Relaxed structures from a DFT study of these cases:
- a 2-atom Ni cluster on hydroxylated α-Al2O3(0001), with 15.3 bridging OH per nm²
- a single Ni adatom on hydroxylated α-Al2O3(0001), with 15.3 bridging OH per nm²
- a 3-atom Ni cluster on hydroxylated α-Al2O3(0001), with 15.3 bridging OH per nm²
- a 4-atom Ni cluster on hydroxylated α-Al2O3(0001), with 15.3 bridging OH per nm²
- a 5-atom Ni cluster on hydroxylated α-Al2O3(0001), with 15.3 bridging OH per nm²
- a 6-atom Ni cluster on hydroxylated α-Al2O3(0001), with 15.3 bridging OH per nm²

They can include metastable forms and reference structures, such as a clean host or a free molecule. Learned potentials proposed many of the starting structures, and made any amorphous part.

A slab (Al49H21NiO84), relaxed in r2SCAN+rVV10 with the first 35 atoms held:
155
Lattice="12.5758 0 0 -6.2879 10.891 0 0 0 26" pbc="T T F"
Al 0.001 0 2
Al 8.085 1.556 2
Al 3.594 3.112 2
Al -0.897 4.668 2
Al 7.187 6.224 2
Al 2.696 7.78 2
Al -1.796 9.336 2
O 11.002 0.59 2.137
O 1.299 1.069 2.137
O 3.871 1.453 2.137
O 6.511 2.146 2.137
O 9.383 2.625 2.137
O -0.621 3.009 2.137
O 2.019 3.702 2.137
O 4.892 4.181 2.137
O 7.464 4.565 2.137
O -2.472 5.258 2.137
O 0.401 5.737 2.137
O 2.972 6.121 2.137
O 5.612 6.814 2.137
O -4.091 7.293 2.137
O -1.519 7.677 2.137
O 1.121 8.369 2.137
O 3.994 8.848 2.137
O 6.565 9.233 2.137
O -3.37 9.925 2.137
O -0.498 10.404 2.137
O 2.074 10.788 2.137
Al 5.39 1.038 3.002
Al 0.899 2.594 3.002
Al 8.984 4.149 3.002
Al 4.492 5.705 3.002
Al 0.001 7.261 3.002
Al -4.49 8.817 3.002
Al 3.594 10.373 3.002
Al 2.696 0.52 3.279
Al 10.78 2.075 3.277
Al 6.288 3.629 3.278
Al 1.797 5.186 3.279
Al -2.692 6.742 3.277
Al 5.389 8.299 3.277
Al 0.898 9.854 3.278
O 4.276 0.065 4.279
O 6.788 0.561 4.276
O 9.597 0.933 4.277
O -0.215 1.621 4.279
O 2.298 2.115 4.278
O 5.106 2.489 4.278
O 7.869 3.177 4.279
O 10.383 3.672 4.277
O 0.615 4.044 4.277
O 3.378 4.732 4.28
O 5.89 5.229 4.279
O 8.7 5.601 4.278
O -1.114 6.287 4.28
O 1.399 6.782 4.276
O 4.209 7.156 4.281
O 6.971 7.843 4.278
O -3.093 8.338 4.278
O -0.285 8.711 4.277
O 2.477 9.4 4.277
O 4.994 9.895 4.277
O -4.777 10.266 4.28
Al 7.19 6.223 5.141
Al 0 0.001 5.154
Al 8.084 1.556 5.153
Al 3.595 3.111 5.156
Al -0.894 4.665 5.155
Al 2.692 7.778 5.151
Al -1.794 9.334 5.154
Al 5.388 1.038 5.611
Al 0.898 2.592 5.612
Al 8.986 4.146 5.608
Al 4.489 5.706 5.612
Al -0.003 7.26 5.611
Al -4.49 8.819 5.605
Al 3.587 10.38 5.605
O 8.36 0.121 6.462
O 11.188 0.474 6.465
O 1.112 0.959 6.467
O 3.872 1.677 6.466
O 6.693 2.034 6.468
O 9.198 2.519 6.465
O -0.62 3.23 6.464
O 2.204 3.588 6.469
O 4.708 4.079 6.469
O 7.462 4.784 6.457
O -2.288 5.144 6.469
O 0.216 5.631 6.467
O 2.973 6.345 6.465
O 5.804 6.711 6.478
O 8.3 7.187 6.47
O -1.52 7.899 6.465
O 1.302 8.253 6.469
O 3.797 8.745 6.453
O 6.564 9.443 6.466
O -3.185 9.812 6.465
O -0.683 10.299 6.465
Al 2.699 0.517 7.394
Al 10.783 2.071 7.392
Al 6.287 3.623 7.397
Al 1.8 5.184 7.393
Al -2.682 6.739 7.398
Al 5.36 8.312 7.36
Al 0.901 9.852 7.391
Al 12.557 0.018 7.73
Al 8.064 1.575 7.723
Al 3.57 3.13 7.727
Al -0.916 4.685 7.725
Al 7.185 6.213 7.693
Al 2.672 7.797 7.726
Al -1.814 9.356 7.722
O 6.938 0.443 8.607
O 9.605 1.098 8.567
O -0.423 1.537 8.628
O 2.442 1.997 8.605
O 5.112 2.663 8.574
O 7.659 3.097 8.625
O -2.045 3.554 8.607
O 0.624 4.211 8.57
O 3.171 4.652 8.629
O 6.044 5.131 8.605
O 8.711 5.763 8.565
O -1.318 6.208 8.627
O 1.556 6.666 8.615
O 4.233 7.335 8.557
O 6.843 7.783 8.637
O -2.955 8.228 8.596
H 7.599 8.408 8.561
O -0.276 8.877 8.567
O 2.272 9.32 8.624
O 5.138 9.77 8.583
H 3.025 9.934 8.647
O -4.763 10.422 8.557
O -2.218 10.874 8.628
H 4.823 0.597 8.657
H 0.332 2.149 8.658
H 8.412 3.711 8.658
H 3.925 5.265 8.655
H -0.568 6.826 8.658
H 7.323 0.163 9.441
H 2.805 1.713 9.447
H -1.664 3.276 9.443
H 1.945 6.387 9.448
H 9.774 1.343 9.476
H 5.279 2.913 9.483
H 0.788 4.467 9.477
H 6.393 4.882 9.465
H 8.844 6.001 9.485
H 4.393 7.563 9.484
H -2.633 7.974 9.464
H -0.112 9.123 9.477
H 5.405 9.523 9.481
H -4.6 10.588 9.486
Ni 6.55 7.662 10.499

A slab (Al49H21NiO84, net moment 2 μB), relaxed in r2SCAN+rVV10 with the first 35 atoms held:
155
Lattice="12.5758 0 0 -6.2879 10.891 0 0 0 26" pbc="T T F"
Al 0.001 0 2
Al 8.085 1.556 2
Al 3.594 3.112 2
Al -0.897 4.668 2
Al 7.187 6.224 2
Al 2.696 7.78 2
Al -1.796 9.336 2
O 11.002 0.59 2.137
O 1.299 1.069 2.137
O 3.871 1.453 2.137
O 6.511 2.146 2.137
O 9.383 2.625 2.137
O -0.621 3.009 2.137
O 2.019 3.702 2.137
O 4.892 4.181 2.137
O 7.464 4.565 2.137
O -2.472 5.258 2.137
O 0.401 5.737 2.137
O 2.972 6.121 2.137
O 5.612 6.814 2.137
O -4.091 7.293 2.137
O -1.519 7.677 2.137
O 1.121 8.369 2.137
O 3.994 8.848 2.137
O 6.565 9.233 2.137
O -3.37 9.925 2.137
O -0.498 10.404 2.137
O 2.074 10.788 2.137
Al 5.39 1.038 3.002
Al 0.899 2.594 3.002
Al 8.984 4.149 3.002
Al 4.492 5.705 3.002
Al 0.001 7.261 3.002
Al -4.49 8.817 3.002
Al 3.594 10.373 3.002
Al 2.696 0.519 3.279
Al 10.781 2.075 3.277
Al 6.288 3.632 3.277
Al 1.797 5.187 3.28
Al -2.693 6.744 3.279
Al 5.39 8.298 3.278
Al 0.898 9.853 3.278
O 4.277 0.066 4.281
O 6.788 0.562 4.276
O 9.598 0.934 4.276
O -0.216 1.622 4.282
O 2.298 2.116 4.277
O 5.106 2.49 4.28
O 7.871 3.175 4.278
O 10.384 3.673 4.278
O 0.613 4.043 4.282
O 3.376 4.732 4.279
O 5.89 5.227 4.276
O 8.699 5.599 4.279
O -1.116 6.288 4.282
O 1.398 6.784 4.278
O 4.206 7.156 4.278
O 6.97 7.843 4.278
O -3.091 8.339 4.278
O -0.284 8.713 4.278
O 2.48 9.4 4.278
O 4.993 9.894 4.275
O -4.775 10.267 4.276
Al 8.087 1.553 5.143
Al 3.591 3.11 5.154
Al -0.895 4.669 5.16
Al 7.185 6.223 5.152
Al 2.694 7.779 5.156
Al -1.794 9.335 5.157
Al -6.284 10.888 5.151
Al 5.388 1.038 5.611
Al 0.895 2.593 5.614
Al 8.985 4.152 5.596
Al 4.484 5.711 5.607
Al -0.001 7.263 5.613
Al -4.491 8.816 5.611
Al 3.594 10.368 5.607
O 8.36 0.123 6.453
O 11.191 0.471 6.461
O 1.117 0.962 6.464
O 3.874 1.681 6.468
O 6.7 2.041 6.472
O 9.21 2.526 6.465
O -0.627 3.231 6.482
O 2.199 3.588 6.472
O 4.696 4.08 6.463
O 7.457 4.777 6.457
O -2.29 5.134 6.48
O 0.211 5.631 6.468
O 2.969 6.346 6.465
O 5.795 6.697 6.467
O 8.298 7.183 6.463
O -1.517 7.903 6.465
O 1.303 8.261 6.469
O 3.808 8.743 6.465
O 6.566 9.452 6.462
O -3.184 9.813 6.468
O -0.681 10.305 6.471
Al 2.7 0.516 7.393
Al 10.791 2.054 7.385
Al 6.26 3.634 7.372
Al 1.796 5.188 7.396
Al -2.689 6.749 7.393
Al 5.391 8.295 7.395
Al 0.9 9.859 7.4
Al 12.562 0.009 7.721
Al 8.086 1.565 7.7
Al 3.568 3.132 7.728
Al -0.923 4.691 7.737
Al 7.164 6.249 7.723
Al 2.672 7.803 7.726
Al -1.817 9.356 7.732
H 8.364 3.871 8.313
O 9.622 1.094 8.55
O 8.716 5.753 8.53
O 6.954 0.477 8.614
O -0.404 1.541 8.615
O 2.446 2 8.611
H 0.368 2.133 8.63
O 5.126 2.668 8.573
O 7.755 3.154 8.588
O 0.619 4.215 8.575
O 3.169 4.654 8.627
O 6.053 5.103 8.604
O -1.323 6.215 8.623
O 1.543 6.671 8.606
O 4.213 7.321 8.567
O 6.762 7.763 8.625
O -2.952 8.224 8.6
O -0.273 8.895 8.574
O 2.273 9.329 8.622
O 5.139 9.778 8.601
O -4.763 10.433 8.568
O -2.218 10.881 8.629
H 4.825 0.602 8.66
O -2.012 3.538 8.714
H 3.916 5.276 8.654
H -0.568 6.825 8.66
H 7.517 8.375 8.661
H 3.026 9.944 8.655
H -1.447 3.164 9.408
H 7.33 0.219 9.461
H 9.733 1.347 9.482
H 2.819 1.721 9.45
H 5.266 2.939 9.482
H 0.78 4.461 9.486
H 6.415 4.866 9.465
H 8.898 5.798 9.475
H 1.911 6.402 9.451
H 4.384 7.562 9.478
H -2.619 7.933 9.452
H -0.11 9.135 9.487
H 5.498 9.517 9.453
H -4.603 10.675 9.48
Ni 8.943 3.362 10.306

A slab (Al49H21NiO84, net moment 2 μB), relaxed in r2SCAN+rVV10 with the first 35 atoms held:
155
Lattice="12.5758 0 0 -6.2879 10.891 0 0 0 26" pbc="T T F"
Al 0.001 0 2
Al 8.085 1.556 2
Al 3.594 3.112 2
Al -0.897 4.668 2
Al 7.187 6.224 2
Al 2.696 7.78 2
Al -1.796 9.336 2
O 11.002 0.59 2.137
O 1.299 1.069 2.137
O 3.871 1.453 2.137
O 6.511 2.146 2.137
O 9.383 2.625 2.137
O -0.621 3.009 2.137
O 2.019 3.702 2.137
O 4.892 4.181 2.137
O 7.464 4.565 2.137
O -2.472 5.258 2.137
O 0.401 5.737 2.137
O 2.972 6.121 2.137
O 5.612 6.814 2.137
O -4.091 7.293 2.137
O -1.519 7.677 2.137
O 1.121 8.369 2.137
O 3.994 8.848 2.137
O 6.565 9.233 2.137
O -3.37 9.925 2.137
O -0.498 10.404 2.137
O 2.074 10.788 2.137
Al 5.39 1.038 3.002
Al 0.899 2.594 3.002
Al 8.984 4.149 3.002
Al 4.492 5.705 3.002
Al 0.001 7.261 3.002
Al -4.49 8.817 3.002
Al 3.594 10.373 3.002
Al 2.696 0.519 3.282
Al 10.78 2.074 3.281
Al 6.288 3.631 3.282
Al 1.799 5.188 3.281
Al -2.695 6.744 3.28
Al 5.39 8.298 3.281
Al 0.898 9.854 3.282
O 4.276 0.064 4.281
O 6.789 0.558 4.279
O 9.597 0.935 4.281
O -0.216 1.622 4.282
O 2.298 2.115 4.277
O 5.107 2.487 4.278
O 7.871 3.177 4.282
O 10.382 3.672 4.278
O 0.615 4.043 4.278
O 3.377 4.732 4.279
O 5.89 5.227 4.275
O 8.702 5.6 4.281
O -1.115 6.289 4.279
O 1.398 6.783 4.279
O 4.206 7.156 4.277
O 6.97 7.845 4.277
O -3.091 8.338 4.278
O -0.285 8.71 4.282
O 2.478 9.402 4.281
O 4.991 9.896 4.277
O -4.775 10.268 4.278
Al -0.896 4.668 5.135
Al 7.184 6.223 5.149
Al 8.084 1.554 5.154
Al 3.598 3.11 5.153
Al 2.698 7.779 5.154
Al -1.796 9.334 5.157
Al -6.287 10.889 5.151
Al 5.388 1.035 5.615
Al 0.904 2.59 5.609
Al 8.977 4.154 5.613
Al 4.488 5.705 5.612
Al 0.002 7.264 5.612
Al -4.496 8.82 5.61
Al 3.589 10.372 5.612
O 8.366 0.127 6.47
O 11.183 0.478 6.467
O 1.112 0.962 6.465
O 3.869 1.674 6.464
O 6.698 2.033 6.467
O 9.203 2.533 6.475
O -0.628 3.227 6.462
O 2.205 3.589 6.464
O 4.706 4.074 6.463
O 7.456 4.788 6.457
O -2.28 5.142 6.481
O 0.22 5.628 6.461
O 2.971 6.347 6.462
O 5.794 6.702 6.463
O 8.292 7.186 6.455
O -1.521 7.888 6.472
O 1.306 8.259 6.469
O 3.807 8.744 6.465
O 6.561 9.459 6.462
O -3.184 9.808 6.468
O -0.683 10.293 6.471
Al 2.699 0.513 7.392
Al 10.777 2.066 7.375
Al 6.286 3.63 7.391
Al 1.818 5.187 7.396
Al -2.716 6.745 7.374
Al 5.39 8.299 7.39
Al 0.903 9.854 7.397
Al 12.554 0.019 7.723
Al 8.061 1.581 7.729
Al 3.573 3.128 7.725
Al -0.879 4.667 7.682
Al 7.155 6.243 7.721
Al 2.675 7.801 7.728
Al -1.815 9.348 7.734
O 8.705 5.767 8.546
O 6.94 0.443 8.609
O 9.611 1.146 8.58
O -0.419 1.559 8.612
O 2.441 1.998 8.601
H 0.354 2.15 8.627
O 5.112 2.65 8.564
O 7.651 3.099 8.627
O 0.646 4.21 8.551
O 3.182 4.655 8.621
O 6.034 5.112 8.605
O -1.286 6.198 8.633
O 1.539 6.67 8.6
O 4.216 7.326 8.564
O 6.759 7.767 8.618
O -2.949 8.21 8.59
H 7.513 8.379 8.647
O -0.272 8.869 8.572
O 2.275 9.323 8.628
O 5.133 9.787 8.603
O -4.771 10.436 8.568
O -2.222 10.87 8.63
H 4.815 0.597 8.661
O -1.979 3.611 8.719
H 8.384 3.732 8.682
H 3.94 5.263 8.651
H -0.541 6.832 8.677
H 3.035 9.928 8.662
H -1.465 3.16 9.405
H 5.495 9.514 9.449
H 7.308 0.171 9.453
H 9.748 1.429 9.485
H 2.797 1.735 9.452
H 5.287 2.889 9.474
H 0.744 4.433 9.48
H 6.401 4.851 9.453
H 8.862 5.943 9.491
H 1.871 6.4 9.459
H 4.39 7.545 9.479
H -2.697 7.949 9.481
H -0.112 9.096 9.488
H -4.599 10.666 9.48
Ni -1.811 5.317 10.373

A slab (Al49H21NiO84, net moment 2 μB), relaxed in r2SCAN+rVV10 with the first 35 atoms held:
155
Lattice="12.5758 0 0 -6.2879 10.891 0 0 0 26" pbc="T T F"
Al 0.001 0 2
Al 8.085 1.556 2
Al 3.594 3.112 2
Al -0.897 4.668 2
Al 7.187 6.224 2
Al 2.696 7.78 2
Al -1.796 9.336 2
O 11.002 0.59 2.137
O 1.299 1.069 2.137
O 3.871 1.453 2.137
O 6.511 2.146 2.137
O 9.383 2.625 2.137
O -0.621 3.009 2.137
O 2.019 3.702 2.137
O 4.892 4.181 2.137
O 7.464 4.565 2.137
O -2.472 5.258 2.137
O 0.401 5.737 2.137
O 2.972 6.121 2.137
O 5.612 6.814 2.137
O -4.091 7.293 2.137
O -1.519 7.677 2.137
O 1.121 8.369 2.137
O 3.994 8.848 2.137
O 6.565 9.233 2.137
O -3.37 9.925 2.137
O -0.498 10.404 2.137
O 2.074 10.788 2.137
Al 5.39 1.038 3.002
Al 0.899 2.594 3.002
Al 8.984 4.149 3.002
Al 4.492 5.705 3.002
Al 0.001 7.261 3.002
Al -4.49 8.817 3.002
Al 3.594 10.373 3.002
Al 2.695 0.518 3.281
Al 10.779 2.074 3.282
Al 6.291 3.631 3.28
Al 1.796 5.188 3.28
Al -2.694 6.743 3.281
Al 5.39 8.299 3.283
Al 0.899 9.854 3.282
O 4.276 0.066 4.281
O 6.789 0.559 4.277
O 9.599 0.932 4.278
O -0.214 1.621 4.282
O 2.297 2.117 4.278
O 5.107 2.488 4.278
O 7.869 3.176 4.28
O 10.382 3.671 4.275
O 0.617 4.044 4.281
O 3.376 4.733 4.28
O 5.89 5.227 4.278
O 8.698 5.601 4.277
O -1.115 6.289 4.277
O 1.4 6.782 4.279
O 4.206 7.154 4.282
O 6.97 7.846 4.281
O -3.093 8.34 4.277
O -0.284 8.712 4.279
O 2.48 9.399 4.281
O 4.992 9.893 4.28
O -4.775 10.27 4.28
Al 3.596 3.112 5.135
Al -0.901 4.667 5.149
Al 8.089 1.554 5.153
Al 7.189 6.223 5.154
Al 2.695 7.779 5.156
Al -1.796 9.333 5.152
Al -6.288 10.89 5.154
Al 5.395 1.034 5.609
Al 0.893 2.598 5.613
Al 8.98 4.149 5.612
Al 4.493 5.708 5.611
Al -0.005 7.265 5.61
Al -4.495 8.816 5.612
Al 3.592 10.37 5.615
O 8.361 0.118 6.464
O 11.189 0.477 6.468
O 1.118 0.975 6.474
O 3.864 1.672 6.46
O 6.697 2.033 6.464
O 9.197 2.518 6.463
O -0.627 3.233 6.459
O 2.211 3.588 6.481
O 4.71 4.073 6.461
O 7.462 4.79 6.463
O -2.291 5.146 6.463
O 0.207 5.631 6.455
O 2.971 6.332 6.471
O 5.797 6.703 6.469
O 8.298 7.188 6.465
O -1.523 7.902 6.462
O 1.307 8.253 6.468
O 3.808 8.738 6.47
O 6.568 9.461 6.469
O -3.189 9.814 6.468
O -0.684 10.297 6.465
Al 2.693 0.512 7.379
Al 10.778 2.073 7.391
Al 6.307 3.631 7.395
Al 1.775 5.191 7.372
Al -2.695 6.742 7.39
Al 5.394 8.298 7.396
Al 0.902 9.849 7.392
Al 12.553 0.024 7.729
Al 8.064 1.573 7.725
Al 3.609 3.109 7.683
Al -0.928 4.686 7.721
Al 7.166 6.245 7.727
Al 2.676 7.793 7.733
Al -1.819 9.355 7.724
O 4.072 0 8.614
O 6.933 0.442 8.602
H 4.841 0.595 8.633
O 9.604 1.095 8.565
O -0.432 1.543 8.628
O 5.134 2.654 8.553
O 7.672 3.099 8.621
O -2.049 3.556 8.606
O 0.622 4.214 8.55
O 3.211 4.647 8.633
O 6.03 5.114 8.6
O 8.707 5.769 8.564
O -1.325 6.21 8.618
O 1.542 6.655 8.589
H -0.572 6.824 8.646
O 4.218 7.313 8.571
O 6.766 7.766 8.628
O -2.951 8.229 8.603
O -0.28 8.88 8.567
O 2.269 9.315 8.63
O 5.142 9.778 8.609
O -4.763 10.473 8.579
O 2.501 2.047 8.697
H 0.305 2.172 8.68
H 8.428 3.708 8.651
H 3.958 5.28 8.662
H 7.524 8.373 8.661
H 3.019 9.932 8.66
H 2.995 1.629 9.416
H -2.587 7.957 9.448
H 7.292 0.178 9.451
H 9.777 1.336 9.475
H 5.238 2.877 9.481
H -1.68 3.292 9.452
H 0.771 4.412 9.491
H 6.363 4.844 9.459
H 8.881 5.99 9.478
H 1.794 6.396 9.481
H 4.379 7.54 9.487
H -0.109 9.113 9.479
H 5.511 9.505 9.451
H -4.623 10.752 9.485
Ni 2.711 3.853 10.41

A slab (Al49H21NiO84), relaxed in PBEsol with the first 35 atoms held:
155
Lattice="12.5758 0 0 -6.2879 10.891 0 0 0 26" pbc="T T F"
Al 0.001 0 2
Al 8.085 1.556 2
Al 3.594 3.112 2
Al -0.897 4.668 2
Al 7.187 6.224 2
Al 2.696 7.78 2
Al -1.796 9.336 2
O 11.002 0.59 2.137
O 1.299 1.069 2.137
O 3.871 1.453 2.137
O 6.511 2.146 2.137
O 9.383 2.625 2.137
O -0.621 3.009 2.137
O 2.019 3.702 2.137
O 4.892 4.181 2.137
O 7.464 4.565 2.137
O -2.472 5.258 2.137
O 0.401 5.737 2.137
O 2.972 6.121 2.137
O 5.612 6.814 2.137
O -4.091 7.293 2.137
O -1.519 7.677 2.137
O 1.121 8.369 2.137
O 3.994 8.848 2.137
O 6.565 9.233 2.137
O -3.37 9.925 2.137
O -0.498 10.404 2.137
O 2.074 10.788 2.137
Al 5.39 1.038 3.002
Al 0.899 2.594 3.002
Al 8.984 4.149 3.002
Al 4.492 5.705 3.002
Al 0.001 7.261 3.002
Al -4.49 8.817 3.002
Al 3.594 10.373 3.002
Al 2.696 0.519 3.293
Al 10.779 2.074 3.293
Al 6.289 3.631 3.294
Al 1.799 5.187 3.292
Al -2.695 6.743 3.292
Al 5.39 8.299 3.292
Al 0.899 9.854 3.294
O 4.274 0.067 4.29
O 6.788 0.556 4.289
O 9.6 0.933 4.289
O -0.217 1.624 4.29
O 2.296 2.114 4.288
O 5.11 2.488 4.288
O 7.868 3.179 4.29
O 10.38 3.67 4.29
O 0.619 4.046 4.29
O 3.376 4.734 4.291
O 5.888 5.224 4.286
O 8.704 5.6 4.292
O -1.114 6.29 4.289
O 1.397 6.779 4.29
O 4.21 7.155 4.288
O 6.966 7.847 4.287
O -3.093 8.336 4.287
O -0.283 8.71 4.29
O 2.478 9.402 4.29
O 4.99 9.893 4.287
O -4.773 10.269 4.287
Al 0 0 5.166
Al 8.086 1.555 5.167
Al 3.598 3.109 5.166
Al -0.895 4.667 5.152
Al 7.182 6.222 5.165
Al 2.698 7.778 5.165
Al -1.797 9.335 5.168
Al 5.388 1.034 5.626
Al 0.901 2.59 5.624
Al 8.98 4.151 5.628
Al 4.488 5.704 5.626
Al 0.002 7.263 5.62
Al -4.499 8.824 5.618
Al 3.59 10.373 5.625
O 8.36 0.121 6.483
O 11.185 0.477 6.488
O 1.113 0.962 6.483
O 3.869 1.677 6.481
O 6.695 2.03 6.488
O 9.199 2.521 6.487
O -0.624 3.229 6.475
O 2.202 3.59 6.491
O 4.706 4.073 6.485
O 7.46 4.788 6.479
O -2.273 5.158 6.493
O 0.211 5.635 6.498
O 2.969 6.344 6.482
O 5.795 6.696 6.49
O 8.281 7.188 6.467
O -1.523 7.885 6.484
O 1.308 8.257 6.484
O 3.809 8.741 6.483
O 6.561 9.459 6.478
O -3.184 9.81 6.482
O -0.685 10.29 6.487
Al 2.698 0.515 7.41
Al 10.778 2.065 7.417
Al 6.291 3.627 7.411
Al 1.809 5.184 7.42
Al -2.734 6.757 7.373
Al 5.395 8.295 7.408
Al 0.902 9.851 7.412
Al -0.902 4.655 7.721
Al 2.679 7.802 7.749
Al 12.554 0.02 7.752
Al 8.059 1.573 7.754
Al 3.572 3.131 7.754
Al 7.164 6.24 7.763
Al -1.822 9.349 7.762
O 6.926 0.433 8.641
O 9.606 1.088 8.603
O 2.441 1.993 8.643
O 5.117 2.637 8.596
O -2.052 3.567 8.633
O 0.627 4.196 8.602
O 8.732 5.755 8.569
O 1.536 6.669 8.635
H -0.473 6.896 8.624
O 4.22 7.303 8.595
O -2.965 8.209 8.61
O -0.268 8.841 8.579
O 5.136 9.772 8.644
O -4.764 10.419 8.594
H 4.84 0.609 8.677
O -0.422 1.549 8.658
H 0.344 2.172 8.681
O 7.667 3.106 8.659
H 8.429 3.734 8.662
O 3.178 4.663 8.66
O 6.041 5.102 8.654
H 3.941 5.29 8.675
O -1.233 6.24 8.693
O 6.769 7.775 8.654
H 7.545 8.386 8.666
O 2.279 9.327 8.661
H 3.045 9.95 8.678
O -2.216 10.88 8.662
H 5.578 9.454 9.449
H 7.347 0.107 9.453
H 9.771 1.383 9.509
H 2.874 1.681 9.455
H 5.287 2.928 9.503
H -1.654 3.306 9.482
H 0.731 4.508 9.514
H 6.488 4.788 9.458
H 9.014 5.946 9.502
H 1.925 6.377 9.475
H 4.393 7.586 9.503
H -2.66 7.888 9.498
H -0.114 9.021 9.518
H -4.589 10.695 9.503
Ni -1.641 6.204 10.459

A slab (Al49H21NiO84), relaxed in rev-vdW-DF2 with the first 35 atoms held:
155
Lattice="12.5758 0 0 -6.2879 10.891 0 0 0 26" pbc="T T F"
Al 0.001 0 2
Al 8.085 1.556 2
Al 3.594 3.112 2
Al -0.897 4.668 2
Al 7.187 6.224 2
Al 2.696 7.78 2
Al -1.796 9.336 2
O 11.002 0.59 2.137
O 1.299 1.069 2.137
O 3.871 1.453 2.137
O 6.511 2.146 2.137
O 9.383 2.625 2.137
O -0.621 3.009 2.137
O 2.019 3.702 2.137
O 4.892 4.181 2.137
O 7.464 4.565 2.137
O -2.472 5.258 2.137
O 0.401 5.737 2.137
O 2.972 6.121 2.137
O 5.612 6.814 2.137
O -4.091 7.293 2.137
O -1.519 7.677 2.137
O 1.121 8.369 2.137
O 3.994 8.848 2.137
O 6.565 9.233 2.137
O -3.37 9.925 2.137
O -0.498 10.404 2.137
O 2.074 10.788 2.137
Al 5.39 1.038 3.002
Al 0.899 2.594 3.002
Al 8.984 4.149 3.002
Al 4.492 5.705 3.002
Al 0.001 7.261 3.002
Al -4.49 8.817 3.002
Al 3.594 10.373 3.002
Al 2.696 0.519 3.301
Al 10.779 2.074 3.301
Al 6.289 3.631 3.302
Al 1.799 5.187 3.3
Al -2.695 6.743 3.299
Al 5.39 8.299 3.3
Al 0.899 9.855 3.301
O 4.274 0.066 4.3
O 6.789 0.556 4.299
O 9.599 0.935 4.299
O -0.218 1.623 4.3
O 2.298 2.114 4.298
O 5.109 2.489 4.298
O 7.868 3.178 4.301
O 10.382 3.671 4.3
O 0.618 4.048 4.299
O 3.375 4.733 4.301
O 5.89 5.224 4.296
O 8.703 5.601 4.301
O -1.115 6.289 4.299
O 1.398 6.779 4.299
O 4.209 7.157 4.298
O 6.966 7.846 4.297
O -3.091 8.336 4.297
O -0.283 8.712 4.3
O 2.477 9.401 4.3
O 4.992 9.893 4.297
O -4.774 10.27 4.297
Al -0.001 0 5.18
Al 8.086 1.555 5.181
Al 3.597 3.11 5.181
Al -0.895 4.667 5.168
Al 7.183 6.222 5.179
Al 2.698 7.778 5.18
Al -1.797 9.335 5.181
Al 5.388 1.035 5.643
Al 0.901 2.59 5.64
Al 8.98 4.15 5.644
Al 4.488 5.704 5.642
Al 0.002 7.263 5.637
Al -4.499 8.824 5.635
Al 3.591 10.373 5.642
O 8.36 0.12 6.505
O 11.184 0.479 6.508
O 1.115 0.962 6.504
O 3.868 1.674 6.503
O 6.694 2.033 6.508
O 9.201 2.521 6.507
O -0.626 3.227 6.496
O 2.202 3.591 6.508
O 4.709 4.074 6.506
O 7.461 4.787 6.502
O -2.278 5.159 6.516
O 0.212 5.635 6.518
O 2.968 6.342 6.503
O 5.794 6.699 6.508
O 8.286 7.189 6.489
O -1.522 7.884 6.507
O 1.307 8.259 6.503
O 3.81 8.742 6.505
O 6.561 9.456 6.5
O -3.185 9.812 6.502
O -0.683 10.291 6.506
Al 2.699 0.515 7.438
Al 10.778 2.066 7.443
Al 6.291 3.627 7.439
Al 1.809 5.183 7.446
Al -2.73 6.757 7.403
Al 5.394 8.296 7.437
Al 0.902 9.851 7.44
Al -0.903 4.655 7.749
Al 12.555 0.02 7.779
Al 8.06 1.574 7.781
Al 3.573 3.131 7.78
Al 7.162 6.241 7.784
Al 2.678 7.801 7.775
Al -1.819 9.352 7.785
O 9.605 1.09 8.633
O 5.117 2.64 8.627
O 0.627 4.194 8.625
O 8.727 5.76 8.604
O 4.218 7.305 8.625
O -2.961 8.213 8.64
O -0.269 8.849 8.612
O -4.765 10.419 8.624
O 6.921 0.44 8.666
H 4.837 0.606 8.719
O -0.421 1.547 8.688
O 2.435 1.999 8.668
H 0.341 2.169 8.721
O 7.668 3.103 8.69
O -2.057 3.571 8.658
H 8.431 3.725 8.71
O 3.178 4.659 8.69
O 6.035 5.109 8.678
H 3.937 5.284 8.72
O -1.236 6.231 8.729
O 1.527 6.675 8.656
H -0.471 6.872 8.653
O 6.77 7.771 8.684
H 7.538 8.387 8.708
O 2.279 9.324 8.691
O 5.13 9.779 8.669
H 3.041 9.945 8.719
O -2.215 10.878 8.691
H 7.299 0.145 9.51
H 9.771 1.355 9.547
H 2.823 1.716 9.51
H 5.284 2.903 9.542
H -1.699 3.329 9.529
H 6.438 4.823 9.513
H 8.946 5.966 9.539
H 1.859 6.414 9.529
H 4.387 7.559 9.542
H -2.673 7.932 9.538
H 5.526 9.491 9.507
H -4.59 10.667 9.542
H 0.745 4.459 9.551
H -0.114 9.022 9.551
Ni -1.568 6.162 10.551
